Relaxed structures: amorphous Al54Hf46 oxynitride with 44% N

A learned potential made each cell by melting and quenching, and DFT then relaxed it at 0 K.

A cell of the glass, with its volume free (Al22Hf19N26O32), relaxed in r2SCAN+rVV10:
99
Lattice="10.5474 0 0 0 10.5474 0 0 0 10.5474" pbc="T T T"
O 3.689 0.838 0.271
O 2.437 6.685 0.29
Al 6.255 8.92 0.266
Hf 1.221 0.63 0.665
N 0.193 4.52 0.678
N 8.137 5.389 0.699
N 7.989 8.31 0.912
N 3.14 3.681 1.053
Al 3.513 5.526 1.245
O 10.53 7.211 1.172
Al 3.951 9.823 1.156
N 10.361 1.957 1.372
O 5.141 6.151 1.356
O 7.752 0.931 1.593
Al 9.723 5.66 1.634
O 10.222 9.961 1.62
Al 3.809 2.059 1.659
N 2.369 9.152 1.657
Al 1.655 7.466 2.014
N 5.469 9.294 2.034
O 5.478 1.808 2.147
Hf 1.091 3.349 2.132
N 2.266 1.327 2.395
Hf 6.799 5.905 2.419
Al 6.494 0.166 2.644
O 2.737 6.152 2.754
Hf 9.141 8.47 2.76
Hf 9.371 1.027 2.88
O 7.107 4.114 3.164
O 10.054 4.982 3.242
O 7.993 9.956 3.443
Al 6.177 2.641 3.557
N 0.649 7.944 3.584
Hf 1.82 9.971 3.564
N 8.078 7.002 3.693
Hf 4.947 8.147 3.8
O 1.944 3.953 3.93
O 7.855 2.013 4.062
O 10.464 2.474 4.077
N 5.312 6.099 4.204
O 5.676 0.632 4.295
O 10.471 10.459 4.314
O 4.587 2.988 4.361
Hf 8.842 3.764 4.455
Hf 3.587 4.966 4.596
Hf 0.5 6.259 4.713
N 3.39 9.116 4.676
Al 4.132 1.293 4.945
O 2.394 1.034 4.961
Al 1.499 2.589 5.01
O 6.308 8.662 5.087
Al 7.949 7.789 5.506
N 2.356 6.379 5.643
O 7.546 4.43 5.865
O 10.154 4.355 5.936
Al 6.107 5.534 5.878
Al 10.048 10.402 6.027
Hf 6.695 10.54 6.023
N 9.735 7.012 6.113
O 8.517 9.475 6.118
N 2.338 3.29 6.514
Hf 2.696 8.427 6.475
O 4.755 1.342 6.631
N 4.647 4.694 6.6
O 0.717 9.303 6.788
O 7.656 1.386 6.925
N 7.024 6.795 6.871
Al 4.121 2.987 7.103
N 10.446 1.235 7.247
Hf 8.805 5.502 7.155
Hf 3.013 5.66 7.5
Al 10.462 7.86 7.583
O 5.817 9.651 7.615
N 4.025 7.503 7.796
Hf 0.779 3.182 7.885
Al 5.848 7.831 7.882
O 2.936 10.076 7.99
Al 8.811 1.465 8.207
N 1.512 7.167 8.175
Al 1.247 0.287 8.284
N 9.879 4.569 8.63
Hf 4.667 0.425 8.814
O 4.259 2.493 8.834
N 2.118 4.535 8.967
N 9.387 7.335 9.03
O 8.79 0.035 9.4
N 1.516 1.835 9.39
N 8.2 2.571 9.544
O 6.441 7.61 9.539
Hf 2.645 8.292 9.527
Hf 0.646 5.831 9.677
N 0.993 9.583 9.676
Al 2.856 3.089 9.831
O 6.261 0.124 10.085
O 4.426 9.097 10.115
Al 7.926 6.9 10.181
Al 9.092 3.929 10.278
Hf 9.637 9.046 10.306
Al 7.678 1.123 10.442

A cell of the glass, with its volume free (Al23Hf20N27O34), relaxed in r2SCAN+rVV10:
104
Lattice="10.669 0 0 0 10.669 0 0 0 10.669" pbc="T T T"
O 0.28 2.182 0.146
Hf 9.371 10.581 0.106
O 4.694 5.176 0.167
O 4.934 0.01 0.265
Al 3.98 3.394 0.319
Hf 1.259 8.335 0.279
N 5.847 7.628 0.401
N 10.121 4.591 0.47
O 2.89 1.575 0.607
Al 9.56 6.308 0.669
N 7.627 9.736 0.665
Hf 6.703 5.502 0.762
N 3.024 7.294 0.87
N 2.371 4.236 1.038
Al 1.207 0.982 1.119
Hf 6.517 0.911 1.196
Hf 9.219 2.875 1.288
Hf 4.184 8.999 1.338
O 10.268 9.156 1.361
N 0.387 6.917 1.561
O 2.293 9.82 1.748
N 5.038 2.612 1.762
O 10.023 0.981 1.928
Hf 3.715 5.747 2.008
Hf 7.218 8.398 2.092
O 7.66 4.076 2.178
N 8.323 6.597 2.157
Hf 0.885 5.101 2.321
Al 3.461 1.947 2.634
O 5.761 9.768 2.589
O 7.699 1.446 2.693
O 5.581 5.299 2.656
O 1.671 1.418 2.782
Al 6.089 3.575 2.977
N 10.162 3.718 3.058
Hf 10.228 8.12 3.152
Al 8.759 5.132 3.348
O 4.12 8.003 3.281
Al 9.06 0.449 3.382
N 8.422 9.336 3.452
N 2.449 5.563 3.592
N 3.93 0.577 3.85
Hf 2.092 10.112 3.797
O 1.422 8.165 4.003
O 0.071 10.237 3.977
O 2.957 2.959 4.132
O 10.187 6.204 4.088
Hf 0.509 2.437 4.241
Al 2.881 7.237 4.468
O 6.309 3.134 4.642
Hf 5.032 9.708 4.555
N 9.416 1.543 5.03
O 8.555 4.659 5.132
Al 2.668 4.352 5.239
Al 7.875 9.311 5.167
O 6.818 0.093 5.433
O 1.773 0.866 5.436
Al 3.48 1.635 5.436
O 6.432 8.26 5.356
O 3.293 8.893 5.429
Al 10.249 5.247 5.592
Hf 7.859 2.786 5.778
N 0.778 3.824 5.785
O 3.272 6.014 5.803
N 9.346 9.084 6.131
Hf 10.583 10.64 6.068
O 4.463 0.219 6.465
N 3.625 3.138 6.616
Al 6.148 0.442 7.059
O 0.045 6.146 7.074
Al 6.32 8.088 7.097
Al 4.249 6.052 7.213
Al 10.634 3.138 7.487
O 5.727 5.034 7.487
N 1.088 9.433 7.482
N 6.594 2.129 7.561
Hf 3.185 9.496 7.551
O 10.618 1.334 7.726
Al 5.164 3.322 7.696
N 8.839 3.629 7.679
N 4.668 7.747 7.747
N 7.814 7.314 7.786
Hf 9.985 8.073 7.752
O 6.507 9.693 8.04
Al 2.751 2.707 8.212
Hf 7.73 5.325 8.34
Al 1.265 5.703 8.383
N 2.726 0.851 8.475
O 3.025 5.86 8.507
Al 1.008 0.236 8.646
N 1.251 3.82 8.661
Al 7.706 2.66 9.028
O 4.208 3.06 9.243
N 9.291 9.303 9.22
O 0.649 7.073 9.387
Hf 7.425 8.536 9.571
Hf 4.139 7.102 9.794
N 3.258 9.089 9.762
N 7.069 4.218 9.882
Al 3.434 0.33 10.076
O 8.256 6.574 10.148
O 0.874 10.476 10.363
N 8.028 1.644 10.542
Al 0.957 3.761 10.487

A cell of the glass, with its volume free (Al23Hf18N25O33), relaxed in r2SCAN+rVV10:
99
Lattice="10.4931 0 0 0 10.4931 0 0 0 10.4931" pbc="T T T"
Al 4.506 1.501 0.115
N 8.444 0.867 0.188
N 4.103 6.063 0.403
N 4.391 3.28 0.545
N 1.736 8.654 0.649
O 7.256 7.66 1.003
N 0.714 1.55 1.106
Hf 10.293 8.134 1.079
O 5.585 0.616 1.185
Hf 7.292 9.835 1.249
N 10.33 6.091 1.422
N 8.781 3.284 1.481
Al 4.836 4.762 1.476
Hf 2.037 0.088 1.621
Al 9.504 1.408 1.727
Hf 3.31 7.457 1.849
Hf 2.449 3.289 1.886
O 6.482 5.083 1.948
N 9.268 9.705 2.075
Al 6.571 6.804 2.422
O 3.638 9.409 2.357
Al 7.349 3.655 2.602
O 3.499 4.923 2.688
N 3.073 1.597 2.874
Hf 9.989 4.661 2.885
O 6.454 9.693 3.021
Hf 5.051 0.827 3.142
N 4.946 7.192 3.169
N 1.062 3.542 3.289
O 9.825 1.472 3.528
N 6.226 2.518 3.501
O 2.277 7.489 3.616
O 1.361 10.207 3.595
O 7.519 7.258 3.806
O 8.164 4.584 4.011
Al 2.897 9.294 4.094
Hf 9.553 10.016 4.144
Hf 1.273 1.799 4.318
O 10.019 8.082 4.269
Hf 3.786 5.929 4.523
O 0.089 5.713 4.624
N 4.505 9.993 4.74
Hf 6.165 8.637 4.809
Al 0.997 7.397 5.01
O 7.791 10.109 5.13
Hf 8.765 6.516 5.206
Hf 6.487 3.317 5.363
N 4.236 4.135 5.479
O 2.015 8.915 5.69
O 0.23 0.49 5.776
O 2.845 1.285 5.951
N 2.261 6.282 5.956
N 4.862 7.232 6.008
O 8.217 2.3 6.084
Al 4.492 0.36 6.34
N 1.109 3.183 6.309
O 7.566 7.67 6.33
Al 7.323 0.641 6.516
N 5.74 1.782 6.519
Al 3.002 3.004 6.474
O 10.313 7.329 6.59
Hf 0.628 5.169 6.747
O 9.07 4.965 6.751
Al 1.724 10.408 6.817
N 6.44 4.927 7.005
O 6.004 9.806 7.026
Hf 9.951 2.037 7.118
Al 4.588 4.862 7.147
Al 6.316 6.766 7.062
Hf 3.144 7.706 7.075
O 3.445 9.98 7.544
O 8.589 0.439 7.772
O 0.891 0.819 8.142
Al 7.932 4.569 8.104
Al 5.586 2.519 8.228
N 3.9 3.437 8.151
O 3.886 6.111 8.276
Al 0.128 7.647 8.328
O 1.571 8.7 8.281
N 0.802 5.969 8.651
Al 5.537 9.806 8.731
O 6.334 7.085 8.81
N 9.822 3.09 9.017
O 7.084 3.198 9.01
O 5.356 1.028 9.123
Al 8.628 10.121 9.296
O 8.433 5.665 9.444
O 4.274 8.665 9.462
Al 2.609 9.479 9.537
Al 4.765 6.97 9.554
N 9.428 8.379 9.604
O 7 9.376 9.641
Hf 1.218 2.028 9.76
Al 3.448 4.374 9.764
Al 7.815 7.339 9.796
Hf 10.434 4.957 10.099
Al 8.359 2.624 10.179
N 2.879 0.685 10.253
N 1.777 3.906 10.407

A cell of the glass, with its volume free (Al21Hf19N25O32), relaxed in r2SCAN+rVV10:
97
Lattice="10.6371 0 0 0 10.6371 0 0 0 10.6371" pbc="T T T"
Al 6.06 2.727 0.056
O 8.434 5.556 0.186
N 3.233 9.96 0.24
Hf 4.198 5.794 0.354
Al 7.534 7.168 0.387
N 5.603 7.635 0.571
Al 1.346 10.253 0.636
O 8.805 1.081 0.709
Al 0.991 7.305 0.843
O 10.593 3.784 1.015
O 2.402 6.319 1.284
Hf 4.698 0.166 1.566
Al 9.397 5.148 1.599
O 0.756 8.888 1.599
O 1.345 1.102 1.796
O 6.504 2.495 1.766
O 10.538 6.465 1.951
N 4.352 4.846 2.165
N 7.993 7.469 2.151
Al 6.376 8.377 2.215
Al 0.554 2.708 2.347
Hf 8.144 0.86 2.49
O 3.857 1.612 2.595
N 6.419 10.227 2.58
Al 2.695 5.429 2.833
O 3.429 9.734 2.99
Hf 5.09 3.269 3.073
O 9.461 10.13 3.066
Al 2.466 0.608 3.182
Hf 9.959 8.151 3.161
O 9.826 2.154 3.311
N 8.876 4.791 3.33
N 1.468 4.037 3.392
N 5.672 7.703 3.737
Hf 7.279 6.372 3.866
Al 3.912 8.184 3.884
Al 10.596 5.016 4.058
N 2.922 6.69 4.097
N 6.529 3.747 4.466
O 10.611 6.631 4.603
O 8.405 8.071 4.571
O 8.203 1.106 4.661
Hf 8.465 3.195 4.73
N 1.668 0.949 4.761
O 3.965 2.952 4.847
N 0.475 9.109 4.836
Hf 10.242 0.318 4.88
Hf 6.04 10 4.854
Hf 1.968 3.08 5.337
O 10.442 3.986 5.507
N 4.09 9.173 5.541
Al 5.496 2.816 5.79
N 5.878 1.024 5.922
O 7.299 6.303 5.903
Hf 3.204 6.3 6.036
Al 0.207 7.657 5.985
Hf 2.164 9.709 6.007
Al 8.015 7.905 6.272
N 6.749 9.18 6.605
N 2.724 4.466 6.799
O 0.914 2.307 6.88
O 8.499 3.191 6.864
N 1.831 7.631 6.891
O 10.324 10.561 6.974
Al 6.189 5.696 7.116
Al 5.02 8.524 7.088
N 5.68 3.933 7.225
N 4.783 6.756 7.246
Al 10.25 3.482 7.305
N 9.521 7.696 7.274
O 2.227 0.101 7.711
Hf 6.354 0.287 7.801
Al 0.649 0.99 8.106
O 4.738 1.772 8.146
Al 7.288 3.663 8.058
O 7.51 5.391 8.326
Hf 3.892 3.663 8.355
N 0.145 4.934 8.443
N 4.881 9.626 8.586
O 8.196 0.165 8.711
Hf 1.762 6.491 8.654
Hf 9.648 9.207 8.786
N 10.215 2.315 8.952
Hf 9.229 6.319 8.95
Hf 3.528 0.557 9.191
O 2.41 2.301 9.337
O 7.343 2.602 9.464
Al 8.785 1.524 9.695
O 2.679 4.83 9.68
O 3.354 7.266 9.689
N 0.398 7.429 9.746
N 8.317 8.067 9.687
O 0.479 10.479 9.709
Hf 0.866 3.591 9.841
O 5.147 4.14 10.094
Al 4.396 8.594 10.072
O 5.122 1.235 10.563

A cell of the glass, with its volume free (Al22Hf19N26O32), relaxed in r2SCAN+rVV10:
99
Lattice="10.4925 0 0 0 10.4925 0 0 0 10.4925" pbc="T T T"
N 9.705 9.899 0.133
O 5.033 5.947 0.156
N 7.698 7.955 0.233
O 1.443 6.377 0.318
N 1.948 1.227 0.434
Hf 8.293 1.159 0.442
O 3.435 3.714 0.422
O 2.698 8.54 0.846
Hf 5.355 2.809 0.914
N 10.072 2.085 1.001
Hf 1.456 3.287 1.193
O 4.634 1.072 1.507
Al 4.028 5.327 1.539
O 5.198 9.111 1.509
N 7.204 2.527 1.568
Al 0.634 0.728 1.831
O 0.076 4.617 1.776
Hf 8.98 8.892 1.867
Hf 8.746 3.8 1.974
Al 0.827 6.212 1.954
N 7.673 10.472 2.164
Al 3.672 8.403 2.308
Al 5.827 0.041 2.37
O 5.091 4.178 2.398
O 2.431 4.928 2.428
O 9.781 7.006 2.357
N 4.288 6.747 2.868
O 1.52 1.855 2.965
N 0.099 9.898 2.989
O 1.664 7.259 3.232
N 7.604 5.062 3.335
O 7.791 7.93 3.451
N 9.164 2.607 3.623
N 3.227 9.64 3.636
Al 7.783 1.235 3.665
Al 2.805 6.047 3.789
Al 8.889 6.392 3.804
Al 5.996 4.018 3.908
O 5.984 0.574 4.031
Hf 6.039 6.814 3.963
Hf 1.329 9.001 4.308
Hf 2.922 1.522 4.457
O 6.859 2.677 4.726
O 4.398 3.004 4.738
Hf 10.381 1.545 4.801
N 10.127 5.246 4.805
N 8.654 0.268 5.119
N 5.733 8.379 5.196
Al 4.252 9.395 5.203
O 1.668 2.878 5.329
Hf 8.513 3.926 5.255
N 5.679 5.291 5.335
Hf 7.66 8.909 5.436
O 1.464 0.267 5.469
Al 5.612 1.57 5.519
N 2.624 5.574 5.557
N 8.288 6.908 5.713
Al 1.031 4.463 5.795
Al 4.084 4.487 5.808
N 4.097 0.608 5.931
O 0.718 7.711 5.993
Al 9.997 6.443 6.285
O 3.056 8.638 6.314
N 9.602 2.599 6.416
Al 2.3 7.087 6.739
Al 7.074 6.107 6.907
O 6.496 1.386 7.098
Hf 8.567 0.832 7.193
N 7.581 4.308 7.262
Hf 2.605 0.032 7.378
O 4.153 3.755 7.413
O 7.773 9.35 7.415
N 0.253 5.153 7.463
O 10.09 10.15 7.898
O 1.662 1.758 8.014
Al 5.884 4.022 8
O 5.707 5.875 8.216
Hf 9.274 3.771 8.346
O 8.021 6.836 8.339
N 2.663 6.678 8.534
Al 5.773 1.198 8.713
N 3.99 0.886 8.803
N 8.955 1.857 8.994
Hf 3.147 2.811 8.983
Hf 9.064 8.61 8.975
Al 1.123 5.661 9.097
Al 4.388 6.778 9.13
O 0.127 7.415 9.063
N 1.943 9.636 9.105
N 5.648 2.926 9.401
O 4.964 8.407 9.386
Hf 0.387 0.813 9.467
O 1.227 3.869 9.642
Al 1.754 7.943 9.839
O 6.628 0.133 9.871
Hf 7.164 6.143 9.984
O 8.485 4.691 10.244
Al 6.189 8.979 10.473
Hf 3.34 10.326 10.483

A cell of the glass, with its volume free (Al23Hf18N25O33), relaxed in r2SCAN+rVV10:
99
Lattice="10.4938 0 0 0 10.4938 0 0 0 10.4938" pbc="T T T"
Al 2.419 7.699 0.238
N 3.227 9.428 0.167
Al 9.995 9.029 0.297
Al 5.64 6.199 0.518
O 7.228 5.202 0.71
N 0.745 2.984 0.827
O 5.789 2.085 0.921
N 8.488 2.702 0.856
N 0.33 0.034 0.982
Al 2.368 2.21 1.049
Hf 4.65 0.235 1.074
N 3.449 3.729 1.345
Hf 1.637 5.017 1.498
O 6.557 9.78 1.472
Hf 8.635 6.335 1.554
O 8.998 8.389 1.758
Al 9.793 3.432 1.886
N 1.795 7.356 1.925
Al 7.225 2.174 2.027
Hf 1.799 9.763 2.114
N 10.139 5.223 2.204
N 2.951 0.978 2.265
N 5.152 6.175 2.368
O 3.886 8.937 2.737
Hf 4.452 4.268 3.026
Hf 7.795 9.512 3.085
O 6.424 3.355 3.163
O 2.603 5.147 3.326
O 5.307 0.657 3.433
N 7.982 1.016 3.435
O 7.887 6.001 3.438
Hf 3.282 7.07 3.373
O 9.415 3.254 3.636
Al 6.241 6.59 3.937
N 0.847 10.134 3.895
Al 4.864 9.581 4.02
Al 9.337 5.011 4.109
N 6.333 8.511 4.215
Hf 10.064 1.314 4.302
Hf 2.936 1.467 4.267
O 1.258 2.398 4.337
Hf 6.333 2.022 4.646
N 4.345 2.953 4.833
O 4.621 6.242 4.805
Hf 0.365 8.357 4.783
O 8.901 8.95 4.8
O 10.161 6.402 4.962
O 2.335 7.662 5.135
O 3.613 10.144 5.135
O 6.873 6.266 5.774
O 8.955 4.513 5.984
Hf 7.348 8.326 6.145
N 9.873 1.233 6.305
N 7.027 2.81 6.408
Al 4.93 6.459 6.519
O 2.645 1.633 6.692
Al 7.112 4.682 6.692
Al 9.582 6.088 6.668
O 0.666 8.74 6.714
Al 3.637 0.138 6.797
O 5.158 1.011 6.771
Al 2.339 7.986 6.909
Al 8.975 2.815 7.045
Hf 4.452 3.035 6.965
O 7.668 10.125 7.002
O 5.309 4.851 7.107
Al 0.937 1.68 7.242
O 5.548 8.05 7.156
N 8.788 7.619 7.473
O 3.406 6.647 7.576
O 0.531 5.92 7.678
Hf 9.63 9.839 7.75
O 0.285 3.249 7.761
N 3.093 9.36 7.89
Hf 6.73 1.036 8.145
O 3.02 4.013 8.157
Al 1.323 4.465 8.404
N 7.879 5.034 8.352
N 0.688 0.585 8.67
N 8.408 2.113 8.727
O 5.593 2.677 8.847
Al 7.947 6.766 8.955
Hf 4.732 8.603 9.046
Al 3.572 5.528 9.094
Al 0.4 6.722 9.274
Al 1.968 9.925 9.322
N 5.753 10.28 9.511
Hf 7.316 3.677 9.738
N 0.937 8.368 9.683
N 8.766 9.863 9.691
N 1.766 5.583 9.911
O 5.039 4.773 9.968
N 6.588 7.559 9.981
O 9.359 6.686 10.118
Hf 9.928 1.467 10.248
O 3.453 1.635 10.225
O 3.991 6.963 10.181
Al 7.133 9.314 10.336
Al 4.565 3.029 10.415
